Relaxed surfaces of AlAsSi2Ge2 (Imm2)

Miller indices refer to the conventional cell with roughly a = 3.9 Å, b = 35.6 Å, c = 5.6 Å. A slab's termination, or an adsorbate's site, needn't be the most stable one. Unless it was free, the lattice is the bulk crystal's, which may come from another functional.

A (010) slab (3 Al, 3 As, 6 Ge and 6 Si atoms), relaxed in r2SCAN with the first 6 atoms held:
18
Lattice="3.9478 0 0 0 5.594 0 0 0 29.7214" pbc="T T F"
Ge 1.974 1.331 12.889
Si 0 5.534 12.851
Si 1.974 2.737 14.842
Ge 0 4.128 14.804
Ge 1.974 1.32 16.796
Si 0 5.526 16.758
As 0 4.493 6.782
Al 1.974 3.224 7.406
Si 0 5.555 8.933
Ge 1.974 1.335 8.963
Si 1.974 2.731 10.934
Ge 0 4.129 10.888
Si 1.974 2.8 18.685
Ge 0 4.186 18.754
As 1.974 1.497 20.701
Al 0 0.025 20.801
Al 1.974 3.342 22.295
As 0 4.506 23.015

A (100) slab (18 Al, 18 As, 36 Ge and 36 Si atoms), relaxed in r2SCAN:
108
Lattice="5.594 0 0 0 35.6601 0 0 0 23.7896" pbc="T T F"
Ge 4.015 13.704 6.637
As 4.325 17.83 6.562
Ge 4.015 21.956 6.637
As 4.289 2.054 6.791
Ge 3.996 5.908 6.769
Ge 4.036 9.806 6.763
Ge 4.036 25.854 6.763
Ge 3.996 29.753 6.769
As 4.289 33.606 6.791
Al 5.338 15.734 7.255
Al 5.338 19.927 7.255
Si 5.186 11.799 7.441
Si 5.186 23.861 7.441
Al 5.422 0 7.501
Si 5.294 4.034 7.535
Si 5.194 7.856 7.536
Si 5.194 27.804 7.536
Si 5.294 31.626 7.535
Al 3.08 17.83 8.653
Si 2.906 13.77 8.793
As 1.635 15.811 8.807
As 1.635 19.849 8.807
Si 2.906 21.89 8.793
Al 3.003 2.057 8.92
Si 2.833 9.898 8.888
Ge 1.444 11.862 8.909
Ge 1.444 23.798 8.909
Si 2.833 25.762 8.888
Al 3.003 33.603 8.92
As 1.681 0 9.022
Ge 1.503 3.995 9.044
Si 2.848 5.971 8.958
Ge 1.463 7.927 8.978
Ge 1.463 27.733 8.978
Si 2.848 29.689 8.958
Ge 1.503 31.665 9.044
As 4.437 17.83 10.732
Ge 4.253 13.828 10.798
Al 0.186 15.782 10.812
Al 0.186 19.878 10.812
Ge 4.253 21.832 10.798
Si 0.009 7.906 10.942
Ge 4.204 9.87 10.875
Si 5.593 11.838 10.872
Si 5.593 23.822 10.872
Ge 4.204 25.79 10.875
Si 0.009 27.754 10.942
As 4.401 1.995 10.962
Si 0.078 4.019 11.015
Ge 4.203 5.936 10.95
Ge 4.203 29.724 10.95
Si 0.078 31.641 11.015
As 4.401 33.665 10.962
Al 0.275 0 11.056
Al 3.072 17.83 12.734
Si 2.806 9.924 12.847
Ge 1.406 11.894 12.839
Si 2.875 13.811 12.775
As 1.604 15.835 12.828
As 1.604 19.825 12.828
Si 2.875 21.849 12.775
Ge 1.406 23.766 12.839
Si 2.806 25.736 12.847
Si 2.796 5.992 12.918
Ge 1.407 7.96 12.915
Ge 1.407 27.7 12.915
Si 2.796 29.668 12.918
Al 2.983 2.048 12.978
Ge 1.456 4.002 12.992
Ge 1.456 31.658 12.992
Al 2.983 33.612 12.978
As 1.64 0 13.058
Ge 4.3 13.835 14.745
Ge 4.3 21.825 14.745
Ge 4.26 9.903 14.811
Si 0.051 11.859 14.831
As 4.478 17.83 14.768
Si 0.051 23.801 14.831
Ge 4.26 25.757 14.811
Ge 4.241 5.968 14.881
Si 0.036 7.932 14.902
Al 0.206 15.773 14.869
Al 0.206 19.887 14.869
Si 0.036 27.728 14.902
Ge 4.241 29.692 14.881
As 4.432 2.019 14.983
Si 0.109 4.06 14.996
Si 0.109 31.6 14.996
As 4.432 33.642 14.983
Al 0.283 0 15.137
Si 2.389 6.031 16.348
Si 2.397 9.974 16.253
Si 2.497 13.796 16.254
Al 2.625 17.83 16.289
Si 2.497 21.864 16.254
Si 2.397 25.686 16.253
Si 2.389 29.629 16.348
Al 2.541 2.097 16.535
Al 2.541 33.564 16.535
Ge 1.239 8.024 17.027
Ge 1.199 11.922 17.021
As 1.492 15.776 16.998
As 1.492 19.884 16.998
Ge 1.199 23.738 17.021
Ge 1.239 27.636 17.027
As 1.528 0 17.227
Ge 1.218 4.126 17.153
Ge 1.218 31.534 17.153

A (031) slab (18 Al, 18 As, 36 Ge and 36 Si atoms), relaxed in r2SCAN with the first 48 atoms held:
108
Lattice="7.8957 0 0 1.9739 19.7058 0 0 0 28.9249" pbc="T T F"
Ge 1.974 1.851 11.832
Ge 5.922 1.851 11.832
Ge 3.948 8.309 11.842
Ge 7.896 8.309 11.842
As 1.974 14.946 12.022
As 5.922 14.946 12.022
Si 1.974 4.213 12.224
Si 5.922 4.213 12.224
Si 3.948 10.672 12.275
Si 7.896 10.672 12.275
Al 1.974 17.386 12.442
Al 5.922 17.386 12.442
Ge 3.948 4.769 13.496
Ge 7.896 4.769 13.496
Ge 1.974 11.297 13.515
Ge 5.922 11.297 13.515
As 3.948 17.991 13.727
As 7.896 17.991 13.727
Si 3.948 7.14 13.946
Si 7.896 7.14 13.946
Al 1.974 0.714 14.02
Al 5.922 0.714 14.02
Si 1.974 13.651 14.036
Si 5.922 13.651 14.036
Ge 1.974 7.767 15.188
Ge 5.922 7.767 15.188
Ge 3.948 14.257 15.267
Ge 7.896 14.257 15.267
As 3.948 1.293 15.355
As 7.896 1.293 15.355
Si 3.948 3.67 15.641
Si 7.896 3.67 15.641
Si 1.974 10.133 15.629
Si 5.922 10.133 15.629
Al 3.948 16.668 15.786
Al 7.896 16.668 15.786
Ge 1.974 4.233 16.894
Ge 5.922 4.233 16.894
Ge 3.948 10.691 16.903
Ge 7.896 10.691 16.903
As 1.974 17.328 17.083
As 5.922 17.328 17.083
Si 1.974 6.595 17.285
Si 5.922 6.595 17.285
Si 3.948 13.054 17.337
Si 7.896 13.054 17.337
Al 3.948 0.062 17.504
Al 7.896 0.062 17.504
As 1.277 12.411 6.894
As 6.616 12.411 6.894
Si 5.936 1.193 7.278
Si 7.886 7.229 7.285
Al 1.837 14.582 7.891
Al 6.058 14.583 7.891
Si 1.957 1.29 8.021
Si 3.943 7.435 8.101
Ge 4.042 2.438 8.292
Ge 7.794 2.474 8.311
Ge 1.826 8.584 8.362
Ge 6.057 8.586 8.368
As 3.947 15.74 8.459
As 7.896 15.987 8.594
Si 7.889 5.048 8.767
Si 1.885 11.077 8.843
Si 6.008 11.079 8.844
Al 7.898 18.715 8.809
Si 3.951 5.033 8.876
Al 3.944 18.538 8.939
Ge 3.946 11.793 10.029
Ge 1.939 5.349 10.16
Ge 5.955 5.361 10.169
Ge 7.895 11.783 10.185
As 1.945 18.679 10.304
As 5.95 18.681 10.299
Si 3.92 1.375 10.571
Si 7.924 1.373 10.568
Si 1.983 7.7 10.612
Si 5.915 7.707 10.619
Al 3.947 14.3 10.62
Al 7.896 14.334 10.646
Ge 3.957 7.247 18.488
Ge 7.885 7.236 18.492
Ge 5.916 13.594 18.53
Ge 1.983 13.639 18.551
As 1.992 0.668 18.89
As 5.907 0.686 18.883
Si 3.893 9.585 18.972
Si 7.935 9.575 18.968
Si 5.952 15.928 19.049
Si 1.944 16.012 19.101
Al 1.964 3.327 19.289
Al 5.93 3.355 19.29
Ge 5.914 9.956 20.225
Ge 1.965 9.923 20.383
Al 3.207 18.528 20.399
Al 8.53 18.493 20.366
Ge 4.007 16.131 20.452
Ge 7.832 16.118 20.533
As 3.941 3.898 20.678
As 7.9 3.903 20.694
Si 3.805 6.29 20.695
Si 8.038 6.293 20.705
Si 1.806 12.484 20.728
Si 6.042 12.502 20.741
Ge 5.921 7.423 21.134
Ge 3.913 13.583 21.128
Ge 1.974 7.559 21.895
Ge 7.886 13.748 21.925

A (011) slab (12 Al, 12 As, 24 Ge and 24 Si atoms), relaxed in r2SCAN with the first 30 atoms held:
72
Lattice="7.8957 0 0 1.9739 18.0481 0 0 0 24.3781" pbc="T T F"
Ge 1.974 5.064 10.071
Ge 5.922 5.064 10.071
Si 1.974 11.082 10.512
Si 5.922 11.082 10.512
As 1.974 1.11 10.89
As 5.922 1.11 10.89
Si 1.974 7.221 11.11
Si 5.922 7.221 11.11
Ge 3.948 15.143 11.322
Ge 7.896 15.143 11.322
Al 1.974 3.359 11.852
Al 5.922 3.359 11.852
Ge 3.948 11.26 11.892
Ge 7.896 11.26 11.892
Ge 3.948 7.399 12.486
Ge 7.896 7.399 12.486
Al 3.948 17.311 12.495
Al 7.896 17.311 12.495
Si 3.948 13.407 12.97
Si 7.896 13.407 12.97
As 3.948 3.541 13.297
As 7.896 3.541 13.297
Si 3.948 9.548 13.583
Si 7.896 9.548 13.583
As 1.974 17.58 13.926
As 5.922 17.58 13.926
Si 3.948 5.743 14.238
Si 7.896 5.743 14.238
Ge 1.974 13.659 14.336
Ge 5.922 13.659 14.336
Ge 7.325 6.486 6.959
Si 3.963 12.939 7.231
As 4.656 2.641 7.595
As 7.247 2.681 7.617
Ge 4.867 6.624 7.62
Si 7.91 13.185 7.721
Al 3.946 15.344 7.688
Al 7.905 15.594 7.73
Si 4.012 8.808 7.89
As 5.873 16.749 8.311
As 2.031 16.764 8.313
Si 7.861 8.238 8.422
Si 3.996 4.683 8.686
Si 7.823 4.796 8.684
Ge 2.103 12.781 8.794
Ge 5.823 12.787 8.801
Al 4 1.046 9.425
Al 7.849 1.072 9.43
Ge 2.061 8.913 9.367
Ge 5.868 8.995 9.424
Si 1.95 14.933 9.977
Si 5.943 14.933 9.984
Ge 5.956 9.772 15.004
Ge 1.966 9.868 14.989
Al 3.934 1.776 15.139
Al 7.887 1.708 15.165
Si 1.982 15.754 15.533
Si 5.902 15.758 15.526
Ge 5.916 5.947 15.631
Ge 2.012 5.885 15.667
Si 0.947 7.961 16.004
Si 1.947 12.014 16.145
Si 5.908 11.967 16.105
As 2.005 1.631 16.598
As 5.868 1.611 16.587
Si 6.617 8.057 16.601
Ge 3.948 13.197 16.733
Ge 7.855 13.219 16.727
Al 1.218 3.841 16.81
Al 6.549 3.863 16.78
Ge 3.944 15.677 17.036
Ge 7.885 15.691 17.002
